Relaxed structures from a DFT study of interstitial H near the interface of Al2O3 on Al0.25Ga0.75N(0001)

They can include metastable forms and reference structures, such as a clean host or a free molecule. Learned potentials proposed many of the starting structures, and made any amorphous part.

A periodic cell (Al71Ga56H5N75O79, charge -1), relaxed in r2SCAN:
286
Lattice="11.4785 0 0 -0.4415 11.47 0 -0.3357 -0.4538 23.5157" pbc="T T T"
N 3.491 0.891 0.002
N 5.575 3.182 0.024
N 7.84 5.497 0.049
N 0.804 10.091 0.042
N 8.723 2.404 0.134
N 2.529 4 0.121
N 10.955 4.791 0.104
N 0.358 1.685 0.18
N 4.713 6.292 0.201
N 6.92 8.594 0.168
N 3.954 9.325 0.245
N 6.53 0.163 0.296
N 1.74 7.078 0.264
N 10.042 7.84 0.306
N 9.112 10.925 0.31
Al 5.173 1.46 0.721
Ga 2.178 2.179 0.728
Ga 10.477 3.002 0.75
Ga 7.348 3.722 0.683
Ga 2.572 10.625 0.748
Ga 4.321 4.467 0.772
Ga 1.22 5.257 0.812
Ga 9.57 5.993 0.795
Ga 6.542 6.769 0.784
Al 3.485 7.574 0.85
Ga 0.358 8.35 0.837
Ga 10.958 11.341 0.792
Al 8.276 0.725 0.859
Ga 8.668 9.091 0.885
Al 5.67 9.835 0.86
N 8.222 0.699 2.725
N 5.167 1.4 2.659
N 2.146 2.169 2.698
N 10.515 2.959 2.699
N 7.39 3.73 2.675
N 4.311 4.495 2.726
N 9.606 5.991 2.733
N 6.524 6.808 2.735
N 3.393 7.563 2.733
N 5.671 9.893 2.742
N 2.57 10.674 2.693
N 10.949 11.368 2.722
N 1.236 5.308 2.759
N 0.394 8.304 2.765
N 8.731 9.09 2.788
Al 6.499 0.189 3.334
Al 3.442 0.934 3.332
Ga 8.729 2.477 3.348
Ga 5.634 3.197 3.32
Ga 2.541 3.976 3.35
Ga 3.878 9.368 3.35
Ga 0.358 1.678 3.374
Ga 10.946 4.737 3.38
Ga 7.829 5.504 3.356
Ga 4.753 6.293 3.36
Al 1.672 7.055 3.393
Ga 10.066 7.788 3.353
Ga 6.977 8.589 3.433
Ga 0.822 10.116 3.368
Ga 9.149 10.904 3.359
N 6.503 0.19 5.233
N 3.413 0.909 5.247
N 0.304 1.679 5.325
N 8.775 2.495 5.306
N 5.64 3.22 5.277
N 2.538 3.976 5.3
N 10.934 4.677 5.337
N 7.798 5.536 5.307
N 4.8 6.326 5.314
N 1.647 7.055 5.286
N 10.021 7.744 5.263
N 3.873 9.387 5.298
N 0.91 10.141 5.272
N 9.103 10.905 5.268
N 7.046 8.576 5.376
Ga 8.267 0.699 5.905
Ga 5.17 1.436 5.899
Ga 2.078 2.178 5.939
Al 10.511 2.929 5.943
Ga 7.409 3.738 5.915
Ga 4.316 4.515 5.886
Ga 1.218 5.272 5.945
Ga 9.604 5.995 5.902
Al 6.548 6.828 5.909
Ga 3.414 7.589 5.913
Ga 5.672 9.862 5.912
Al 2.579 10.636 5.907
Ga 0.264 8.405 5.965
Al 8.889 9.129 5.975
Ga 10.918 11.257 5.989
H 10.493 9.601 6.582
N 4.274 4.494 7.832
N 6.532 6.801 7.801
N 2.567 10.606 7.819
N 8.288 0.707 7.879
N 5.162 1.446 7.855
N 2.065 2.23 7.926
N 10.499 2.91 7.862
N 7.441 3.7 7.873
N 1.258 5.217 7.93
N 9.621 6.014 7.857
N 3.443 7.62 7.873
N 0.38 8.284 7.936
N 8.708 9.085 7.89
N 5.58 9.878 7.867
N -0.047 -0.016 7.973
Ga 5.631 3.236 8.435
Ga 4.763 6.297 8.409
Ga 6.508 0.191 8.493
Ga 3.394 0.917 8.501
Al 0.338 1.706 8.55
Al 8.753 2.446 8.458
Al 2.578 3.966 8.472
Ga 10.909 4.724 8.496
Ga 7.846 5.527 8.461
Ga 1.697 7.037 8.515
Ga 10.062 7.801 8.506
Ga 6.943 8.612 8.453
Al 3.853 9.379 8.465
Ga 0.799 10.092 8.533
Ga 9.204 10.88 8.503
N 8.78 2.467 10.349
N 4.77 6.277 10.335
N 5.607 3.271 10.378
N 2.659 3.978 10.391
N 7.815 5.537 10.418
N 6.925 8.692 10.397
N 3.854 9.415 10.371
N 6.462 0.204 10.464
N 3.371 0.888 10.482
N 0.309 1.694 10.509
N 10.878 4.698 10.479
N 1.704 7.02 10.502
N 10.062 7.758 10.464
N 0.853 10.046 10.512
N 9.21 10.888 10.462
Ga 7.41 3.716 10.911
Ga 1.238 5.194 10.889
Ga 5.128 1.513 11.021
Al 10.46 2.935 11.044
Al 4.386 4.562 10.981
Ga 6.504 6.861 10.962
Ga 3.5 7.597 10.974
Ga 8.743 9.106 10.994
Al 5.593 9.908 10.989
Ga 8.279 0.686 11.065
Ga 2.091 2.229 11.061
Ga 0.344 8.255 11.135
Al 2.553 10.599 11.111
Ga -0.059 -0.18 11.177
Ga 9.544 6.01 11.169
H 8.29 0.715 12.601
O 4.741 4.763 12.747
O 1.163 4.981 12.724
O 6.599 7.322 12.738
O 5.343 9.901 12.734
O 7.344 3.376 12.753
O 3.879 7.478 12.782
O 9.064 8.961 12.826
O 4.746 2.022 12.851
O 10.412 2.975 12.876
O 2.597 10.789 12.913
O 1.882 2.418 12.991
O 9.009 6.104 13.01
O -0.245 10.731 12.994
O 0.235 7.878 13.053
Al 5.699 3.391 13.619
Al 8.16 7.641 13.553
Al 8.767 2.85 13.745
Al 0.527 3.548 13.663
Al 5.326 8.284 13.695
Al 3.99 6.029 13.801
Al 0.836 6.372 13.776
Al 4.175 10.728 13.83
Al 10.575 9.195 13.935
Al 3.331 2.167 13.984
Al 1.146 11.16 14.181
O 8.694 1.282 14.628
O -0.362 5.365 14.607
O 2.404 6.171 14.653
O 5.549 0.395 14.818
O 4.149 3.544 14.841
Al 9.336 5.702 14.793
O 6.966 8.557 14.757
O 5.1 6.764 14.925
O 4.246 9.3 14.867
O 3.101 0.699 15.004
O 9.596 7.6 14.99
O 0.444 0.81 15.053
O 6.687 2.911 15.086
O 9.032 3.949 15.055
O 0.761 9.66 15.124
O 9.481 10.192 15.119
Al 10.174 0.445 15.253
Al 7.048 1.086 15.434
O 0.865 3.357 15.399
O 7.525 5.846 15.528
Al 8.007 9.541 15.841
Al 6.511 7.23 16.01
Al 7.502 4.134 16.181
Al -0.113 4.742 16.328
Al 4.512 0.757 16.354
Al 2.355 6.351 16.421
O 7.269 11.008 16.409
Al 0.559 1.928 16.548
Al 4.355 3.868 16.582
Al 4.031 9.029 16.557
O 2.515 8.101 16.734
O 10.316 1.274 16.781
O 9.748 5.694 16.821
Al 0.995 9.122 16.772
O 0.745 6.135 16.895
Al 9.65 7.476 16.904
O 6.153 1.341 17.038
O 7.988 8.17 16.983
O 3.82 2.273 17.131
O 5.935 4.421 17.23
O 5.314 7.948 17.22
O 3.274 5.119 17.285
O 10.813 8.779 17.296
O 3.955 10.662 17.294
O -0.207 3.406 17.542
O 8.492 3.7 17.665
Al 7.165 0.29 17.931
Al 9.616 2.384 17.946
O 1.512 1.321 17.985
O 1.575 9.812 18.359
O 8.488 1.111 18.646
Al 9.08 5.248 18.553
Al 3.277 2.24 18.815
O 9.728 7.128 18.864
Al 5.068 7.58 18.941
Al 10.274 9.201 18.976
Al 1.522 -0.082 19.096
Al 5.891 4.547 19.054
O 5.902 10.707 19.085
O 2.105 3.595 19.193
Al 2.928 5.22 19.24
O 8.678 10.022 19.188
Al 4.085 10.572 19.213
O -0.632 10.918 19.177
Al 0.28 3.366 19.328
O 4.648 5.918 19.295
O 3.746 8.733 19.252
O 1.695 6.563 19.358
O 3.403 0.53 19.463
O 10.562 2.061 19.476
O 4.788 3.192 19.524
O 10.648 4.846 19.478
Al 1.951 8.368 19.519
Al 9.847 0.39 19.554
O 7.53 5.127 19.566
Al -0.175 6.573 19.683
Al 7.109 9.598 19.71
O 6.5 8.005 19.794
O 0.128 8.428 19.943
O 1.583 -0.342 21.009
O 6.711 1.998 21.202
O 0.548 3.529 21.207
O 3.042 5.035 21.169
O 3.983 10.53 21.183
O 9.287 0.525 21.276
O 2.053 8.59 21.336
O 3.397 2.206 21.415
Al 5.223 2.853 21.422
O 5.789 4.68 21.406
O 10.819 6.284 21.445
Al 3.18 0.379 21.548
O 8.934 3.768 21.456
Al 7.587 5.047 21.511
O 7.23 9.674 21.479
O 8.018 6.842 21.588
O 4.819 7.554 21.58
O 10.014 9.195 21.594
Al 0.475 9.518 21.62
Al 10.593 4.462 21.714
Al 6.622 7.989 21.748
Al 8.33 2.039 21.758
Al 2.235 3.556 21.761
Al 4.464 5.811 21.854
Al 3.672 8.92 21.903
Al 9.628 7.456 22
Al 8.742 10.393 22.014
H 0.021 1.216 22.675
H 6.212 -0.315 22.786
H 1.376 6.638 22.759

A periodic cell (Al71Ga56H5N75O79, charge +1), relaxed in HSE06:
286
Lattice="11.4785 0 0 -0.4415 11.47 0 -0.3357 -0.4538 23.5157" pbc="T T T"
N 5.576 3.176 0.05
N 0.818 10.068 0.042
N 8.709 2.395 0.134
N 2.542 4.019 0.081
N 10.949 4.816 0.084
N 7.843 5.494 0.076
N 4.716 6.293 0.203
N 6.922 8.59 0.186
N 3.952 9.326 0.249
N 6.545 0.157 0.317
N 0.367 1.681 0.26
N 1.741 7.078 0.279
N 10.043 7.848 0.327
N 9.105 10.912 0.304
Ga 2.274 2.199 0.619
Al 5.193 1.452 0.721
Ga 10.422 3.063 0.675
Ga 7.34 3.722 0.684
Ga 2.576 10.616 0.745
Ga 10.942 11.256 0.73
Ga 4.33 4.473 0.757
Ga 1.223 5.254 0.782
Ga 9.568 6.01 0.803
Ga 6.54 6.764 0.78
Al 3.492 7.573 0.844
Ga 0.361 8.336 0.85
Al 8.286 0.715 0.872
Ga 8.66 9.085 0.895
Al 5.668 9.831 0.859
N 2.212 2.187 2.628
N 5.177 1.389 2.67
Ga 0.407 1.708 2.705
N 10.506 2.987 2.663
N 7.405 3.722 2.69
N 4.318 4.492 2.722
N 1.237 5.298 2.745
N 6.525 6.798 2.737
N 3.397 7.56 2.733
N 5.66 9.89 2.747
N 2.548 10.671 2.712
N 10.95 11.357 2.707
N 8.25 0.682 2.756
N 9.616 6.01 2.764
N 0.393 8.312 2.794
N 8.729 9.096 2.815
Al 6.505 0.179 3.338
Al 3.457 0.921 3.329
Ga 5.64 3.193 3.317
Ga 2.556 3.994 3.339
Ga 3.869 9.364 3.346
Ga 8.729 2.469 3.36
Ga 10.955 4.755 3.389
Ga 7.832 5.502 3.359
Ga 4.755 6.286 3.352
Al 1.682 7.044 3.372
Ga 10.068 7.806 3.385
Ga 6.953 8.578 3.406
Ga 0.818 10.114 3.402
Ga 9.158 10.891 3.398
H 0.063 1.622 4.586
N 6.523 0.177 5.24
N 3.392 0.897 5.246
N 8.784 2.477 5.319
N 5.637 3.211 5.276
N 2.532 3.966 5.289
N 10.919 4.698 5.347
N 7.807 5.541 5.313
N 4.788 6.311 5.309
N 1.66 7.026 5.272
N 10.032 7.837 5.335
N 3.832 9.388 5.297
N 0.815 10.126 5.348
N 9.174 10.836 5.35
N 6.983 8.56 5.356
N 0.27 1.705 5.568
Ga 8.282 0.678 5.942
Ga 5.176 1.426 5.903
Ga 7.401 3.734 5.924
Ga 4.315 4.505 5.893
Ga 9.595 6.031 5.931
Al 6.524 6.803 5.913
Ga 3.425 7.579 5.918
Ga 0.347 8.313 5.944
Al 8.724 9.078 5.938
Ga 5.627 9.866 5.917
Al 2.546 10.628 5.933
Ga 2.131 2.197 5.978
Al 10.444 3.006 6.043
Ga 1.218 5.249 5.962
Ga 10.925 11.306 6.06
N 4.26 4.491 7.831
N 6.528 6.803 7.798
N 8.748 9.1 7.833
N 2.559 10.605 7.83
N 8.281 0.705 7.896
N 5.152 1.442 7.851
N 2.052 2.224 7.938
N 10.479 2.917 7.919
N 7.431 3.697 7.875
N 1.245 5.221 7.932
N 9.613 6.013 7.87
N 3.428 7.62 7.868
N 0.346 8.311 7.891
N 5.581 9.874 7.861
N -0.066 -0.071 7.981
Ga 5.618 3.233 8.447
Ga 4.753 6.295 8.419
Ga 6.955 8.614 8.444
Ga 6.492 0.189 8.509
Ga 3.392 0.916 8.527
Al 8.729 2.447 8.497
Al 2.567 3.969 8.496
Ga 10.901 4.733 8.541
Ga 7.835 5.522 8.477
Ga 1.678 7.049 8.517
Ga 10.053 7.795 8.517
Al 3.853 9.375 8.474
Ga 9.175 10.878 8.54
Al 0.321 1.686 8.577
Ga 0.814 10.079 8.571
N 4.766 6.275 10.336
N 8.765 2.466 10.371
N 5.599 3.268 10.38
N 2.648 3.978 10.401
N 7.808 5.536 10.422
N 6.935 8.696 10.376
N 3.85 9.411 10.368
N 6.452 0.204 10.466
N 3.362 0.889 10.489
N 0.299 1.681 10.516
N 10.872 4.703 10.499
N 1.691 7.025 10.486
N 10.058 7.76 10.461
N 0.849 10.037 10.524
N 9.203 10.884 10.477
Ga 7.397 3.719 10.933
Ga 1.234 5.199 10.909
Ga 5.119 1.512 11.037
Al 4.38 4.56 10.995
Ga 6.5 6.865 10.966
Ga 3.494 7.595 10.977
Ga 8.741 9.103 11.018
Al 5.589 9.905 10.991
Ga 8.265 0.684 11.084
Ga 2.082 2.228 11.084
Al 10.451 2.932 11.061
Al 2.553 10.597 11.125
Ga -0.063 -0.187 11.203
Ga 9.533 6.013 11.186
Ga 0.337 8.249 11.161
H 8.276 0.702 12.622
O 1.162 4.987 12.735
O 6.608 7.35 12.727
O 5.333 9.903 12.73
O 7.334 3.372 12.761
O 4.737 4.759 12.757
O 3.882 7.476 12.776
O 9.077 8.954 12.834
O 4.738 2.022 12.851
O 10.404 2.977 12.883
O 2.595 10.787 12.917
O 1.877 2.425 13.001
O 9.004 6.11 13.015
O -0.239 10.728 13.004
O 0.239 7.869 13.057
Al 5.692 3.382 13.636
Al 8.163 7.644 13.567
Al 0.511 3.561 13.679
Al 5.328 8.29 13.697
Al 8.754 2.851 13.763
Al 3.997 6.037 13.803
Al 0.84 6.37 13.797
Al 4.17 10.731 13.838
Al 3.328 2.157 13.991
Al 10.583 9.191 13.957
Al 1.146 11.15 14.2
O 8.702 1.278 14.631
O -0.363 5.353 14.606
O 2.416 6.168 14.657
O 5.553 0.397 14.816
Al 9.335 5.703 14.801
O 6.975 8.559 14.759
O 4.157 3.524 14.851
O 5.113 6.776 14.914
O 4.25 9.301 14.868
O 3.109 0.683 15.001
O 9.601 7.597 14.997
O 0.452 0.794 15.084
O 6.703 2.907 15.087
O 9.032 3.954 15.064
O 0.754 9.641 15.127
O 9.489 10.192 15.126
Al 10.177 0.444 15.27
Al 7.054 1.08 15.435
O 0.844 3.35 15.412
O 7.531 5.851 15.539
Al 8.016 9.54 15.843
Al 6.518 7.236 16.007
Al 7.508 4.137 16.186
Al -0.118 4.74 16.335
Al 4.523 0.748 16.352
Al 2.36 6.342 16.426
O 7.282 11.009 16.407
Al 0.555 1.93 16.566
Al 4.357 3.852 16.591
Al 4.035 9.022 16.555
O 2.521 8.093 16.739
O 10.319 1.285 16.792
O 9.752 5.689 16.834
Al 0.995 9.102 16.774
O 0.746 6.136 16.878
Al 9.649 7.469 16.91
O 6.157 1.331 17.035
O 7.995 8.177 16.989
O 3.821 2.259 17.137
O 5.934 4.413 17.229
O 5.317 7.942 17.22
O 3.27 5.103 17.298
O 10.815 8.768 17.307
O 3.957 10.655 17.296
O -0.203 3.416 17.567
O 8.491 3.703 17.677
Al 7.168 0.282 17.927
O 1.515 1.342 18.023
Al 9.609 2.384 17.958
O 1.572 9.805 18.36
Al 9.081 5.244 18.564
O 8.487 1.1 18.653
Al 3.26 2.229 18.809
O 9.733 7.11 18.873
Al 5.073 7.577 18.937
Al 5.891 4.544 19.043
Al 10.284 9.207 18.974
Al 1.523 -0.089 19.101
O 5.907 10.694 19.077
O 2.111 3.59 19.247
Al 2.932 5.224 19.235
O 8.691 10.014 19.237
Al 4.091 10.559 19.2
O -0.63 10.922 19.181
Al 0.279 3.348 19.338
O 4.655 5.917 19.302
O 3.748 8.723 19.258
O 1.684 6.562 19.353
O 3.406 0.52 19.476
O 10.548 2.059 19.488
O 4.785 3.196 19.529
O 10.636 4.832 19.533
Al 1.954 8.363 19.514
Al 9.847 0.387 19.56
O 7.525 5.118 19.581
Al -0.177 6.576 19.691
Al 7.107 9.59 19.713
O 6.497 8 19.806
O 0.125 8.434 19.957
O 1.589 -0.353 21.017
O 6.693 1.983 21.218
O 0.537 3.508 21.223
O 3.044 5.056 21.166
O 3.996 10.517 21.178
O 9.286 0.525 21.29
O 2.057 8.578 21.337
O 3.405 2.199 21.426
Al 5.216 2.854 21.399
O 5.788 4.671 21.434
Al 3.201 0.363 21.508
O 8.919 3.759 21.476
Al 7.581 5.041 21.51
O 10.824 6.3 21.458
O 7.216 9.668 21.488
O 8.016 6.836 21.613
O 4.826 7.553 21.6
O 10.02 9.193 21.625
Al 0.482 9.5 21.6
Al 8.312 2.03 21.745
Al 2.241 3.565 21.699
Al 10.582 4.475 21.658
Al 6.621 7.984 21.749
Al 4.469 5.812 21.847
Al 3.676 8.915 21.892
Al 9.626 7.458 22.011
Al 8.729 10.382 21.994
H 6.235 -0.32 22.808
H 0.012 1.209 22.753
H 1.375 6.654 22.775
N 3.184 0.414 23.502

A periodic cell (Al71Ga56H5N75O79, charge +1), relaxed in HSE06:
286
Lattice="11.4785 0 0 -0.4415 11.47 0 -0.3357 -0.4538 23.5157" pbc="T T T"
N 3.499 0.883 0.01
N 5.577 3.179 0.053
N 2.534 4.006 0.109
N 10.949 4.801 0.105
N 7.842 5.497 0.075
N 0.806 10.089 0.062
N 0.361 1.685 0.205
N 8.722 2.4 0.154
N 4.712 6.293 0.205
N 6.922 8.594 0.189
N 6.54 0.164 0.322
N 1.736 7.084 0.281
N 10.041 7.846 0.329
N 3.949 9.33 0.252
N 9.115 10.922 0.328
Al 5.18 1.458 0.721
Ga 2.203 2.185 0.681
Ga 10.47 3.019 0.725
Ga 7.346 3.722 0.68
Ga 2.57 10.622 0.747
Ga 4.323 4.468 0.757
Ga 1.22 5.257 0.787
Ga 9.569 6.003 0.8
Ga 6.538 6.766 0.775
Al 3.488 7.576 0.841
Ga 0.355 8.351 0.846
Ga 10.957 11.329 0.784
Al 8.286 0.72 0.877
Ga 8.665 9.093 0.892
Al 5.666 9.836 0.857
N 5.175 1.391 2.675
N 2.183 2.179 2.676
N 10.518 2.978 2.694
N 7.397 3.729 2.69
N 4.315 4.494 2.726
N 6.521 6.801 2.736
N 3.397 7.562 2.732
N 5.66 9.893 2.747
N 2.55 10.668 2.718
N 10.955 11.375 2.743
N 8.247 0.686 2.764
N 1.236 5.303 2.751
N 9.609 6.015 2.763
N 0.391 8.309 2.793
N 8.725 9.093 2.816
Ga 0.407 1.716 3.197
Al 6.505 0.182 3.333
Al 3.452 0.924 3.316
Ga 8.729 2.484 3.34
Ga 5.636 3.195 3.309
Ga 2.552 3.99 3.323
Ga 4.752 6.287 3.344
Ga 3.87 9.364 3.339
Ga 10.947 4.758 3.371
Ga 7.828 5.507 3.351
Al 1.682 7.046 3.365
Ga 10.067 7.807 3.375
Ga 6.95 8.579 3.399
Ga 0.813 10.112 3.385
Ga 9.163 10.885 3.377
H 10.734 1.364 4.928
N 6.52 0.178 5.239
N 3.381 0.889 5.245
N 0.173 1.693 5.265
N 8.788 2.481 5.316
N 5.632 3.209 5.274
N 2.514 3.957 5.285
N 10.921 4.734 5.339
N 7.804 5.544 5.31
N 4.786 6.308 5.306
N 1.669 7.026 5.268
N 10.032 7.847 5.331
N 3.841 9.385 5.294
N 0.838 10.102 5.341
N 9.184 10.848 5.348
N 6.984 8.561 5.353
Ga 8.276 0.681 5.938
Ga 5.18 1.426 5.898
Ga 7.397 3.739 5.915
Ga 4.314 4.506 5.885
Ga 9.587 6.047 5.924
Al 6.522 6.804 5.907
Ga 3.43 7.58 5.914
Ga 0.351 8.297 5.939
Al 8.723 9.082 5.929
Ga 5.631 9.864 5.913
Al 2.557 10.614 5.928
Ga 2.171 2.2 5.963
Al 10.45 3.06 6.008
Ga 1.217 5.261 5.955
Ga -0.517 11.246 6.046
N 5.147 1.443 7.846
N 4.256 4.49 7.823
N 6.527 6.805 7.794
N 8.749 9.102 7.825
N 2.561 10.602 7.825
N 8.28 0.707 7.889
N 2.034 2.219 7.896
N 10.49 2.916 7.879
N 7.429 3.699 7.866
N 1.244 5.226 7.925
N 9.611 6.015 7.864
N 3.429 7.62 7.865
N 0.345 8.312 7.886
N 5.582 9.876 7.858
N -0.059 -0.063 7.951
Ga 5.618 3.234 8.441
Ga 4.753 6.295 8.415
Ga 6.956 8.615 8.441
Ga 6.491 0.19 8.507
Ga 3.391 0.911 8.518
Al 8.732 2.45 8.476
Al 2.562 3.974 8.483
Ga 10.902 4.737 8.53
Ga 7.833 5.524 8.472
Ga 1.68 7.052 8.515
Ga 10.052 7.796 8.514
Al 3.857 9.373 8.472
Ga 9.175 10.88 8.525
Al 0.314 1.688 8.561
Ga 0.819 10.076 8.567
N 4.765 6.275 10.332
N 8.77 2.47 10.351
N 5.598 3.269 10.371
N 2.645 3.973 10.385
N 7.807 5.536 10.417
N 6.935 8.698 10.372
N 3.851 9.413 10.365
N 6.453 0.207 10.462
N 3.357 0.892 10.476
N 0.298 1.681 10.497
N 10.872 4.702 10.487
N 1.692 7.026 10.482
N 10.059 7.76 10.456
N 0.849 10.039 10.515
N 9.208 10.883 10.46
Ga 7.397 3.718 10.924
Ga 1.234 5.2 10.901
Ga 5.117 1.514 11.032
Al 4.379 4.559 10.989
Ga 6.499 6.866 10.964
Ga 3.495 7.596 10.976
Ga 8.742 9.104 11.013
Al 5.591 9.907 10.992
Ga 8.271 0.689 11.069
Ga 2.078 2.229 11.082
Al 10.451 2.934 11.054
Al 2.553 10.598 11.12
Ga -0.064 -0.188 11.199
Ga 9.532 6.013 11.183
Ga 0.337 8.248 11.159
H 8.3 0.707 12.607
O 4.736 4.759 12.75
O 1.164 4.99 12.725
O 6.609 7.353 12.723
O 5.332 9.909 12.729
O 4.731 2.022 12.843
O 7.331 3.364 12.75
O 3.885 7.479 12.772
O 9.078 8.954 12.828
O 10.401 2.977 12.873
O 2.594 10.787 12.908
O 1.872 2.428 12.993
O 9.005 6.109 13.01
O -0.238 10.725 12.995
O 0.24 7.867 13.051
Al 5.689 3.379 13.632
Al 8.165 7.644 13.566
Al 0.503 3.571 13.679
Al 5.331 8.295 13.698
Al 8.749 2.848 13.759
Al 4.002 6.04 13.799
Al 0.843 6.369 13.795
Al 4.166 10.736 13.839
Al 3.322 2.159 13.989
Al 10.582 9.187 13.96
Al 1.143 11.149 14.198
O 8.699 1.274 14.623
O -0.36 5.34 14.592
O 2.42 6.168 14.65
O 5.552 0.402 14.815
O 4.158 3.522 14.846
Al 9.338 5.702 14.801
O 6.976 8.561 14.755
O 5.115 6.779 14.911
O 4.252 9.306 14.868
O 3.109 0.678 14.992
O 9.607 7.597 14.989
O 0.449 0.793 15.077
O 6.705 2.908 15.08
O 9.03 3.953 15.056
O 0.75 9.639 15.123
O 9.486 10.192 15.121
Al 10.175 0.444 15.268
Al 7.055 1.08 15.436
O 0.851 3.348 15.407
O 7.531 5.852 15.532
Al 8.016 9.541 15.844
Al 6.519 7.238 16.009
Al 7.507 4.138 16.183
Al -0.112 4.74 16.332
Al 4.526 0.751 16.355
Al 2.366 6.348 16.42
O 7.28 11.01 16.408
Al 0.555 1.93 16.564
Al 4.356 3.855 16.589
Al 4.037 9.027 16.557
O 2.523 8.098 16.732
O 10.316 1.289 16.785
O 9.755 5.687 16.819
Al 0.994 9.101 16.773
O 0.746 6.147 16.856
Al 9.652 7.468 16.911
O 6.16 1.334 17.034
O 7.995 8.171 16.98
O 3.822 2.26 17.133
O 5.934 4.415 17.227
O 5.317 7.944 17.222
O 3.271 5.108 17.292
O 10.811 8.773 17.304
O 3.959 10.658 17.299
O -0.199 3.416 17.561
O 8.494 3.705 17.671
Al 7.169 0.285 17.93
O 1.517 1.335 18.011
Al 9.613 2.386 17.957
O 1.567 9.803 18.361
Al 9.083 5.244 18.561
O 8.49 1.103 18.652
Al 3.259 2.231 18.808
O 9.729 7.104 18.863
Al 5.069 7.583 18.943
Al 5.89 4.546 19.044
Al 10.285 9.216 18.973
Al 1.524 -0.087 19.102
O 5.906 10.704 19.087
O 2.109 3.591 19.231
Al 2.928 5.223 19.241
O 8.689 10.017 19.229
Al 4.088 10.567 19.21
O -0.63 10.928 19.184
Al 0.279 3.358 19.34
O 4.651 5.92 19.304
O 3.743 8.729 19.266
O 1.681 6.563 19.353
O 3.401 0.523 19.475
O 10.553 2.064 19.486
O 4.787 3.195 19.529
O 10.64 4.837 19.517
Al 1.945 8.366 19.523
Al 9.847 0.393 19.567
O 7.525 5.119 19.577
Al -0.184 6.575 19.695
Al 7.109 9.604 19.727
O 6.491 8.014 19.813
O 0.116 8.431 19.958
O 1.586 -0.349 21.02
O 6.704 1.994 21.232
O 0.542 3.52 21.223
O 3.041 5.047 21.173
O 3.987 10.526 21.189
O 9.287 0.528 21.295
O 2.046 8.583 21.345
O 3.407 2.202 21.431
Al 5.219 2.856 21.402
O 5.787 4.675 21.431
Al 3.189 0.371 21.532
O 8.923 3.764 21.48
Al 7.582 5.043 21.508
O 10.814 6.292 21.46
O 7.229 9.673 21.5
O 8.013 6.839 21.612
O 4.821 7.556 21.604
O 10.021 9.196 21.632
Al 0.474 9.513 21.619
Al 2.24 3.558 21.731
Al 10.584 4.468 21.689
Al 8.323 2.036 21.767
Al 4.466 5.812 21.849
Al 6.62 7.99 21.753
Al 3.669 8.919 21.895
Al 9.623 7.459 22.014
Al 8.742 10.392 22.018
H 0.014 1.209 22.701
H 6.234 -0.31 22.814
H 1.371 6.657 22.777
